Relaxed structures from a DFT study of octafluorocyclobutane adsorbed on Ru(0001), with a quarter layer of O in hcp hollows (2×2)

They can include metastable forms and reference structures, such as a clean host or a free molecule. Learned potentials proposed many of the starting structures, and made any amorphous part.

A slab (C4F8O4Ru64), relaxed in r2SCAN+rVV10 with the first 32 atoms held:
80
Lattice="10.788 0 0 -5.394 9.3427 0 0 0 28" pbc="T T F"
Ru 0 1.557 5
Ru 2.697 1.557 5
Ru 5.394 1.557 5
Ru 8.091 1.557 5
Ru -1.349 3.893 5
Ru 1.349 3.893 5
Ru 4.045 3.893 5
Ru 6.743 3.893 5
Ru -2.697 6.229 5
Ru 0 6.229 5
Ru 2.697 6.229 5
Ru 5.394 6.229 5
Ru -4.045 8.564 5
Ru -1.349 8.564 5
Ru 1.349 8.564 5
Ru 4.045 8.564 5
Ru 1.349 0.779 7.126
Ru 4.045 0.779 7.126
Ru 6.743 0.779 7.126
Ru 9.44 0.779 7.126
Ru 0 3.114 7.126
Ru 2.697 3.114 7.126
Ru 5.394 3.114 7.126
Ru 8.091 3.114 7.126
Ru -1.349 5.45 7.126
Ru 1.349 5.45 7.126
Ru 4.045 5.45 7.126
Ru 6.743 5.45 7.126
Ru -2.697 7.786 7.126
Ru 0 7.786 7.126
Ru 2.697 7.786 7.126
Ru 5.394 7.786 7.126
Ru 0.007 1.553 9.216
Ru 5.401 1.553 9.215
Ru -2.69 6.225 9.214
Ru 2.704 6.225 9.217
Ru 2.702 1.527 9.274
Ru 8.097 1.527 9.274
Ru -1.321 3.904 9.271
Ru 1.322 3.908 9.269
Ru 4.074 3.903 9.272
Ru 6.716 3.908 9.268
Ru 0.004 6.199 9.271
Ru 5.4 6.199 9.271
Ru -4.017 8.575 9.274
Ru -1.375 8.58 9.27
Ru 1.378 8.575 9.274
Ru 4.019 8.579 9.271
Ru 2.696 3.116 11.275
Ru 8.09 3.115 11.266
Ru 0 7.786 11.266
Ru 5.392 7.786 11.267
Ru 1.431 0.725 11.361
Ru 3.972 0.73 11.359
Ru 6.827 0.73 11.367
Ru 9.364 0.735 11.367
Ru -0.007 3.202 11.356
Ru 5.401 3.203 11.357
Ru -1.264 5.401 11.363
Ru 1.269 5.412 11.356
Ru 4.134 5.405 11.358
Ru 6.668 5.406 11.361
Ru -2.697 7.873 11.364
Ru 2.697 7.872 11.368
O 0.014 1.56 12.496
O 5.395 1.558 12.493
O -2.691 6.224 12.494
O 2.702 6.213 12.501
F 2.743 3.006 13.884
F 1.19 4.42 14.545
F 4.541 4.903 14.523
C 2.337 3.844 14.875
C 3.501 4.786 15.349
F 3.049 5.99 15.709
F 2.417 1.785 16.221
C 2.376 3.114 16.263
F 4.783 3.035 16.404
C 3.73 3.841 16.585
F 1.383 3.526 17.061
F 3.803 4.44 17.771

A slab (C4F8O4Ru64), relaxed in r2SCAN+rVV10 with the first 32 atoms held:
80
Lattice="10.788 0 0 -5.394 9.3427 0 0 0 28" pbc="T T F"
Ru 0 1.557 5
Ru 2.697 1.557 5
Ru 5.394 1.557 5
Ru 8.091 1.557 5
Ru -1.349 3.893 5
Ru 1.349 3.893 5
Ru 4.045 3.893 5
Ru 6.743 3.893 5
Ru -2.697 6.229 5
Ru 0 6.229 5
Ru 2.697 6.229 5
Ru 5.394 6.229 5
Ru -4.045 8.564 5
Ru -1.349 8.564 5
Ru 1.349 8.564 5
Ru 4.045 8.564 5
Ru 1.349 0.779 7.126
Ru 4.045 0.779 7.126
Ru 6.743 0.779 7.126
Ru 9.44 0.779 7.126
Ru 0 3.114 7.126
Ru 2.697 3.114 7.126
Ru 5.394 3.114 7.126
Ru 8.091 3.114 7.126
Ru -1.349 5.45 7.126
Ru 1.349 5.45 7.126
Ru 4.045 5.45 7.126
Ru 6.743 5.45 7.126
Ru -2.697 7.786 7.126
Ru 0 7.786 7.126
Ru 2.697 7.786 7.126
Ru 5.394 7.786 7.126
Ru 0.007 1.553 9.215
Ru 5.401 1.553 9.215
Ru -2.69 6.225 9.214
Ru 2.704 6.225 9.217
Ru 2.702 1.528 9.274
Ru 8.096 1.527 9.274
Ru -1.32 3.904 9.271
Ru 1.322 3.908 9.269
Ru 4.074 3.903 9.272
Ru 6.717 3.909 9.268
Ru 0.004 6.199 9.271
Ru 5.4 6.199 9.271
Ru -4.017 8.575 9.274
Ru -1.375 8.58 9.27
Ru 1.378 8.575 9.274
Ru 4.019 8.579 9.27
Ru 2.695 3.117 11.275
Ru 8.09 3.115 11.266
Ru -0.001 7.787 11.267
Ru 5.392 7.786 11.267
Ru 1.431 0.726 11.361
Ru 3.971 0.731 11.36
Ru 6.826 0.73 11.367
Ru 9.363 0.735 11.366
Ru -0.007 3.202 11.357
Ru 5.401 3.202 11.356
Ru -1.265 5.401 11.361
Ru 1.269 5.411 11.356
Ru 4.135 5.406 11.357
Ru 6.667 5.406 11.362
Ru -2.697 7.873 11.364
Ru 2.697 7.872 11.368
O 0.012 1.558 12.493
O 5.394 1.56 12.496
O -2.69 6.224 12.494
O 2.706 6.212 12.5
F 2.615 3.03 13.899
F 4.202 4.418 14.534
F 0.856 4.971 14.521
C 3.042 3.874 14.876
C 1.904 4.856 15.338
F 2.385 6.059 15.659
F 2.905 1.846 16.261
C 2.993 3.172 16.278
F 0.586 3.173 16.46
C 1.667 3.95 16.601
F 4.008 3.563 17.058
F 1.634 4.582 17.771

A slab (C4F8O4Ru64), relaxed in r2SCAN+rVV10 with the first 32 atoms held:
80
Lattice="10.788 0 0 -5.394 9.3427 0 0 0 28" pbc="T T F"
Ru 0 1.557 5
Ru 2.697 1.557 5
Ru 5.394 1.557 5
Ru 8.091 1.557 5
Ru -1.349 3.893 5
Ru 1.349 3.893 5
Ru 4.045 3.893 5
Ru 6.743 3.893 5
Ru -2.697 6.229 5
Ru 0 6.229 5
Ru 2.697 6.229 5
Ru 5.394 6.229 5
Ru -4.045 8.564 5
Ru -1.349 8.564 5
Ru 1.349 8.564 5
Ru 4.045 8.564 5
Ru 1.349 0.779 7.126
Ru 4.045 0.779 7.126
Ru 6.743 0.779 7.126
Ru 9.44 0.779 7.126
Ru 0 3.114 7.126
Ru 2.697 3.114 7.126
Ru 5.394 3.114 7.126
Ru 8.091 3.114 7.126
Ru -1.349 5.45 7.126
Ru 1.349 5.45 7.126
Ru 4.045 5.45 7.126
Ru 6.743 5.45 7.126
Ru -2.697 7.786 7.126
Ru 0 7.786 7.126
Ru 2.697 7.786 7.126
Ru 5.394 7.786 7.126
Ru 0.007 1.554 9.217
Ru 5.402 1.553 9.215
Ru -2.69 6.225 9.214
Ru 2.704 6.225 9.215
Ru 2.703 1.527 9.272
Ru 8.097 1.527 9.274
Ru -1.321 3.904 9.271
Ru 1.323 3.908 9.269
Ru 4.074 3.903 9.274
Ru 6.716 3.908 9.27
Ru 0.005 6.199 9.271
Ru 5.399 6.198 9.273
Ru -4.017 8.574 9.271
Ru -1.375 8.579 9.268
Ru 1.378 8.575 9.274
Ru 4.019 8.58 9.27
Ru 2.694 3.115 11.275
Ru 8.09 3.115 11.267
Ru -0.001 7.787 11.266
Ru 5.393 7.787 11.267
Ru 1.431 0.724 11.357
Ru 3.973 0.729 11.356
Ru 6.827 0.731 11.367
Ru 9.365 0.736 11.368
Ru -0.006 3.203 11.357
Ru 5.399 3.203 11.36
Ru -1.264 5.402 11.361
Ru 1.269 5.412 11.357
Ru 4.133 5.405 11.361
Ru 6.667 5.407 11.364
Ru -2.697 7.873 11.362
Ru 2.697 7.874 11.366
O 0.019 1.557 12.5
O 5.391 1.557 12.496
O -2.689 6.225 12.494
O 2.703 6.218 12.493
F 2.742 3.23 13.894
F 2.346 1.159 14.525
F 0.185 3.772 14.531
C 2.233 2.433 14.87
C 0.814 2.92 15.34
F 0.016 1.897 15.657
C 2.821 2.825 16.272
F 3.919 3.575 16.25
F 1.602 4.899 16.476
C 1.481 3.573 16.606
F 3.005 1.749 17.046
F 0.924 3.27 17.776

A slab (C4F8O4Ru64), relaxed in rev-vdW-DF2 with the first 32 atoms held:
80
Lattice="10.8452 0 0 -5.4226 9.3922 0 0 0 28.1484" pbc="T T F"
Ru 0 1.565 5.027
Ru 2.711 1.565 5.027
Ru 5.423 1.565 5.027
Ru 8.134 1.565 5.027
Ru -1.356 3.914 5.027
Ru 1.356 3.914 5.027
Ru 4.066 3.914 5.027
Ru 6.779 3.914 5.027
Ru -2.711 6.262 5.027
Ru 0 6.262 5.027
Ru 2.711 6.262 5.027
Ru 5.423 6.262 5.027
Ru -4.066 8.609 5.027
Ru -1.356 8.609 5.027
Ru 1.356 8.609 5.027
Ru 4.066 8.609 5.027
Ru 1.356 0.783 7.164
Ru 4.066 0.783 7.164
Ru 6.779 0.783 7.164
Ru 9.49 0.783 7.164
Ru 0 3.131 7.164
Ru 2.711 3.131 7.164
Ru 5.423 3.131 7.164
Ru 8.134 3.131 7.164
Ru -1.356 5.479 7.164
Ru 1.356 5.479 7.164
Ru 4.066 5.479 7.164
Ru 6.779 5.479 7.164
Ru -2.711 7.827 7.164
Ru 0 7.827 7.164
Ru 2.711 7.827 7.164
Ru 5.423 7.827 7.164
Ru 2.716 1.538 9.321
Ru 8.138 1.538 9.32
Ru 0.006 1.562 9.267
Ru 5.429 1.561 9.266
Ru -1.33 3.924 9.319
Ru 1.331 3.927 9.316
Ru 4.093 3.923 9.319
Ru 6.754 3.928 9.315
Ru 0.004 6.234 9.318
Ru 5.428 6.234 9.318
Ru -2.705 6.258 9.266
Ru 2.717 6.258 9.267
Ru -4.041 8.62 9.32
Ru -1.38 8.624 9.317
Ru 1.382 8.62 9.32
Ru 4.042 8.624 9.317
Ru 2.71 3.133 11.333
Ru 8.133 3.131 11.328
Ru -0.001 7.828 11.329
Ru 5.421 7.828 11.329
Ru 1.438 0.732 11.422
Ru 3.993 0.739 11.421
Ru 6.861 0.735 11.425
Ru 9.415 0.741 11.425
Ru -0.005 3.217 11.419
Ru 5.426 3.217 11.418
Ru -1.273 5.431 11.422
Ru 1.279 5.44 11.417
Ru 4.153 5.434 11.418
Ru 6.704 5.437 11.422
Ru -2.712 7.913 11.423
Ru 2.71 7.911 11.426
O 0.01 1.565 12.559
O 5.425 1.567 12.561
O 2.72 6.248 12.564
O -2.704 6.257 12.559
F 2.646 3.072 14.219
F 4.258 4.477 14.788
F 0.889 5.042 14.791
C 3.087 3.949 15.162
C 1.962 4.971 15.597
F 2.455 6.202 15.832
F 2.92 1.976 16.649
C 3.051 3.31 16.606
F 0.634 3.383 16.878
C 1.747 4.142 16.927
F 4.103 3.699 17.355
F 1.775 4.851 18.066

A slab (C4F8O4Ru64), relaxed in vdW-DF2 with the first 32 atoms held:
80
Lattice="11.1785 0 0 -5.5893 9.6809 0 0 0 29.0136" pbc="T T F"
Ru 0 1.613 5.181
Ru 2.795 1.613 5.181
Ru 5.589 1.613 5.181
Ru 8.384 1.613 5.181
Ru -1.398 4.034 5.181
Ru 1.398 4.034 5.181
Ru 4.191 4.034 5.181
Ru 6.987 4.034 5.181
Ru -2.795 6.455 5.181
Ru 0 6.455 5.181
Ru 2.795 6.455 5.181
Ru 5.589 6.455 5.181
Ru -4.191 8.874 5.181
Ru -1.398 8.874 5.181
Ru 1.398 8.874 5.181
Ru 4.191 8.874 5.181
Ru 1.398 0.807 7.384
Ru 4.191 0.807 7.384
Ru 6.987 0.807 7.384
Ru 9.782 0.807 7.384
Ru 0 3.227 7.384
Ru 2.795 3.227 7.384
Ru 5.589 3.227 7.384
Ru 8.384 3.227 7.384
Ru -1.398 5.647 7.384
Ru 1.398 5.647 7.384
Ru 4.191 5.647 7.384
Ru 6.987 5.647 7.384
Ru -2.795 8.068 7.384
Ru 0 8.068 7.384
Ru 2.795 8.068 7.384
Ru 5.589 8.068 7.384
Ru 0.006 1.61 9.543
Ru 5.595 1.61 9.543
Ru -2.789 6.452 9.543
Ru 2.8 6.451 9.544
Ru 2.799 1.581 9.612
Ru 8.388 1.579 9.611
Ru -1.367 4.047 9.609
Ru 4.224 4.046 9.608
Ru 1.367 4.05 9.604
Ru 6.957 4.051 9.604
Ru 0.003 6.422 9.608
Ru 5.595 6.421 9.608
Ru -4.161 8.888 9.611
Ru -1.427 8.892 9.606
Ru 1.429 8.887 9.611
Ru 4.162 8.891 9.606
Ru 2.792 3.23 11.67
Ru 8.382 3.228 11.668
Ru -0.002 8.069 11.669
Ru 5.587 8.069 11.669
Ru 1.494 0.75 11.78
Ru 4.104 0.756 11.779
Ru 7.084 0.75 11.782
Ru 9.692 0.756 11.78
Ru -0.004 3.33 11.775
Ru 5.592 3.33 11.775
Ru -1.301 5.591 11.778
Ru 1.306 5.599 11.77
Ru 4.293 5.593 11.772
Ru 6.898 5.597 11.778
Ru -2.795 8.17 11.779
Ru 2.794 8.168 11.782
O 0.008 1.613 12.901
O 5.594 1.614 12.902
O -2.787 6.45 12.902
O 2.803 6.438 12.905
F 2.633 3.473 14.756
F 4.319 4.864 15.224
F 0.915 5.54 15.197
C 3.107 4.416 15.639
C 2.029 5.537 15.98
F 2.565 6.788 16.036
C 3.049 3.909 17.144
F 2.785 2.586 17.302
C 1.828 4.888 17.42
F 0.639 4.225 17.536
F 4.167 4.247 17.852
F 1.987 5.737 18.468
